Relaxed structures from a DFT study of the aqueous cleavage of the Si-O bond of Si(OH)2F-OSi(OH)3 (a cluster model of SiO2) by F⁻; 3 further explicit waters

They can include metastable forms and fragments. Learned potentials proposed many of the starting structures.

The reactants' complex (2 F, 11 H, 9 O and 2 Si atoms, charge -1, singlet), relaxed in B3LYP-D4 in a continuum of water:
24
pbc="F F F"
O -0.108 -1.746 -0.952
Si -0.679 -0.513 -1.851
O -0.43 -0.874 -3.427
O -2.283 -0.281 -1.744
O 0.082 0.872 -1.426
Si 1.259 1.666 -0.649
O 0.738 2.269 0.753
O 2.631 0.811 -0.546
F 1.646 2.921 -1.585
F -1.027 0.991 1.986
O 2.746 -0.96 1.437
O 0.054 -1.306 1.69
O -3.128 0.913 0.48
H -0.068 -1.634 0.036
H 0.444 -1.196 -3.693
H -2.634 0.157 -0.917
H 0.009 1.778 1.264
H 2.715 0.131 0.183
H 3.128 -1.804 1.151
H 1.789 -1.153 1.603
H -0.338 -1.951 2.297
H -0.402 -0.427 1.87
H -2.342 0.942 1.098
H -3.802 0.395 0.945

The products' complex (2 F, 11 H, 9 O and 2 Si atoms, charge -1, singlet), relaxed in B3LYP-D4 in a continuum of water:
24
pbc="F F F"
O -1.204 1.521 3.676
Si -0.991 0.855 2.191
O -2.408 0.145 1.77
O 0.205 -0.233 2.398
O -0.568 2.017 1.122
Si 1.871 -0.906 -1.121
O 2.36 -2.417 -1.64
O 1.118 0.151 -2.192
F 0.338 -1.565 -0.732
F 3.418 -0.221 -1.494
O -1.14 1.518 -1.45
O 2.044 -0.466 0.494
O -2.289 -0.958 -0.711
H -1.949 2.128 3.797
H -2.446 -0.298 0.886
H 0.885 -0.328 1.678
H 3.272 -2.437 -1.963
H -0.781 1.871 0.158
H -0.319 1.062 -1.759
H -1.775 0.782 -1.348
H 1.737 0.739 -2.649
H 2.863 0.011 0.692
H -2.872 -1.664 -1.028
H -1.372 -1.305 -0.776

An intermediate (2 F, 11 H, 9 O and 2 Si atoms, charge -1, singlet), relaxed in B3LYP-D4 in a continuum of water:
24
pbc="F F F"
O 0.184 -2.601 1.411
Si -0.232 -1.026 1.296
O 0.969 -0.134 1.97
O -1.643 -0.874 2.115
O -0.455 -0.587 -0.247
Si -0.052 0.356 -1.54
O 1.047 1.607 -1.308
O -0.78 0.034 -3.004
F 1.283 -0.716 -1.964
F -1.313 1.477 -1.196
O 1.891 -3.038 -0.67
O -2.736 1.437 1.141
O 0.92 2.506 1.296
H 0.827 -2.892 0.716
H 0.95 0.844 1.812
H -2.135 -0.047 1.882
H 1.968 1.342 -1.453
H -0.298 -0.611 -3.54
H 1.68 -2.236 -1.198
H 1.639 -3.784 -1.236
H -2.471 2.224 1.641
H -2.24 1.496 0.296
H 0.047 2.898 1.454
H 0.949 2.326 0.327
